Relaxed structures from a DFT study of a Ge dangling bond (backed by two Ge and one O) near the interface of GeO2 on Ge(001)

They can include metastable forms and reference structures, such as a clean host or a free molecule. Learned potentials proposed many of the starting structures, and made any amorphous part.

A reaction's end (Ge124H8O64), relaxed in HSE06:
196
Lattice="11.3532 0 0 0 11.3532 0 0.4811 -0.3806 28.5721" pbc="T T T"
O 5.004 4.834 0.14
H 4.333 9.279 0.07
O 5.803 0.526 0.589
O 8.58 8.229 0.814
O 3.158 2.818 0.852
H 11.157 5.415 1.029
Ge 7.205 1.342 1.322
Ge 2.026 7.418 1.288
Ge 9.765 9.464 1.332
Ge 1.965 1.641 1.448
Ge 4.276 4.018 1.527
Ge 10.185 4.349 1.534
Ge 3.854 9.155 1.501
Ge 7.453 7.104 1.658
Ge 0.192 8.377 2.665
Ge 3.042 11.166 2.712
Ge 8.601 11.177 2.663
Ge 0.174 2.735 2.76
Ge 5.909 2.768 2.833
Ge 2.938 5.623 2.754
Ge 5.733 8.34 2.861
Ge 8.738 5.581 3.026
Ge 10.067 1.249 4.093
Ge 4.481 1.24 4.161
Ge 1.546 4.183 4.195
Ge 7.182 9.845 4.175
Ge 1.517 9.862 4.152
Ge 7.255 4.151 4.315
Ge 4.392 6.895 4.279
Ge 10.212 7.029 4.27
Ge 3.015 2.712 5.532
Ge 8.705 2.674 5.6
Ge 2.958 8.41 5.578
Ge 8.672 8.443 5.567
Ge 0.107 11.239 5.591
Ge 5.809 5.529 5.71
Ge 0.196 5.566 5.686
Ge 5.848 11.241 5.659
Ge 1.564 1.319 6.964
Ge 10.096 4.121 7.03
Ge 7.266 7.012 7.006
Ge 4.397 9.808 7.016
Ge 10.061 9.83 7.042
Ge 7.281 1.294 7.055
Ge 4.389 4.088 7.063
Ge 1.604 6.99 7.066
Ge 2.973 -0.103 8.39
Ge 0.176 2.716 8.436
Ge 8.667 5.57 8.404
Ge 5.835 8.403 8.437
Ge 11.494 8.392 8.437
Ge 5.841 2.698 8.455
Ge 3.003 5.552 8.476
Ge 8.672 11.238 8.489
Ge 4.385 1.29 9.84
Ge 7.255 4.166 9.824
Ge 1.586 9.815 9.815
Ge 10.12 1.303 9.876
Ge 1.568 4.132 9.884
Ge 4.438 6.978 9.874
Ge 10.074 6.964 9.853
Ge 7.235 9.814 9.889
Ge 8.695 2.781 11.227
Ge 5.768 -0.127 11.266
Ge 3.006 2.717 11.291
Ge 5.839 5.539 11.276
Ge 11.489 5.555 11.28
Ge 3.007 8.426 11.256
Ge 8.665 8.376 11.285
Ge 0.194 11.2 11.253
Ge 7.192 1.388 12.548
Ge 1.58 6.996 12.644
Ge 1.616 1.236 12.681
Ge 10.091 4.145 12.73
Ge 4.41 4.156 12.724
Ge 7.235 6.951 12.698
Ge 10.134 9.788 12.672
Ge 4.379 9.828 12.753
Ge 8.629 -0.041 13.843
Ge 11.55 2.645 14.046
Ge 5.833 2.712 14.113
Ge 2.972 5.61 14.098
Ge 8.654 5.576 14.146
Ge 5.794 8.357 14.107
Ge 11.571 8.363 14.144
Ge 2.986 -0.107 14.243
Ge 7.314 9.865 15.258
Ge 10.041 1.225 15.355
Ge 1.605 4.07 15.443
Ge 7.228 4.14 15.549
Ge 4.507 1.275 15.632
Ge 10.118 6.945 15.575
Ge 4.301 7.071 15.611
Ge 1.573 9.8 15.699
H 1.493 6.898 16.162
Ge 9.15 8.963 16.547
Ge 10.897 10.758 16.707
Ge 6.082 -0.17 16.842
Ge 8.875 2.814 16.785
Ge 11.268 5.155 16.832
Ge 3.32 3.045 16.91
Ge 5.631 5.465 16.858
H 1.61 6.752 16.891
O 10.03 4.016 17.32
Ge 3.07 8.559 17.267
O 4.467 4.275 17.49
H 7.01 0.716 17.668
O 6.418 6.407 18.147
O 8.376 8.891 18.148
O 10.837 0.136 18.332
O 8.422 2.115 18.355
O 2.532 2.477 18.39
O 0.726 5.477 18.366
Ge 4.829 9.807 18.392
O 2.277 7.671 18.635
H 0.67 4.713 18.96
O 10.716 7.689 19.199
O 4.065 -0.225 19.279
O 6.735 3.882 19.574
Ge 9.2 8.472 19.625
O 5.601 8.755 19.593
Ge 6.408 7.214 19.698
Ge 8.232 2.993 19.84
Ge 0.998 8.06 19.762
O 1.117 9.806 19.83
Ge 11.065 10.825 19.921
Ge 2.616 2.942 20.065
O 9.637 3.949 20.198
O 3.848 4.142 20.317
O 1.082 3.691 20.443
O 8.018 7.449 20.381
O 9.667 9.918 20.491
Ge 5.509 4.423 20.715
Ge 3.995 0.237 20.941
O 5.657 6.149 20.877
O 11.43 0.793 20.962
O 2.853 1.541 21.061
O 8.024 1.926 21.2
Ge 10.94 3.854 21.347
O 5.586 0.751 21.416
O 1.213 7.536 21.413
O 3.542 10.226 21.907
O 10.902 5.394 22.1
Ge 6.569 1.965 22.164
O 5.898 3.58 22.196
O 10.698 2.736 22.648
O 5.696 8.403 22.591
Ge 11.253 1.086 22.669
Ge 0.424 6.727 22.748
Ge 4.449 9.496 23.195
O 10.12 -0.054 23.277
O 3.414 2.867 23.627
O 10.447 7.536 23.596
O 1.32 0.997 23.678
O 7.707 6.408 23.697
O 6.962 1.579 23.798
O 1.716 6.276 23.836
Ge 6.12 7.16 23.77
H 3.918 3.588 24.014
O 4.671 6.14 23.954
O 3.255 8.625 24.119
O 5.056 10.816 24.161
Ge 3.186 6.934 24.535
Ge 2.12 2.243 24.603
Ge 9.241 6.708 24.59
O 7.931 10.398 24.619
Ge 6.567 0.129 24.671
Ge 9.539 -0.282 24.912
O 1.009 3.54 24.923
O 10.047 5.241 25.105
O 6.04 8.207 25.177
O 10.437 9.774 25.629
H 9.536 0.991 25.732
O 2.825 1.515 26.021
Ge 11.232 4.305 25.987
O 8.728 7.604 26.012
O 6.414 0.664 26.324
O 3.064 6.677 26.259
Ge 7.097 7.992 26.528
O 1.675 10.231 26.463
O 10.37 3.009 26.798
O 0.488 7.752 26.939
Ge 11.534 9.458 26.915
Ge 2.663 0.157 27.081
O 0.828 5.12 27.215
O 6.405 6.591 27.288
Ge 1.739 6.618 27.425
O 6.895 9.433 27.491
O 4.192 10.76 27.473
Ge 5.93 10.911 27.568
O 8.106 4.323 27.683
Ge 9.354 3.208 28.221
Ge 6.947 5.399 28.447
O 1.792 0.659 28.506
O 8.617 1.639 28.549
O 10.85 9.911 28.46
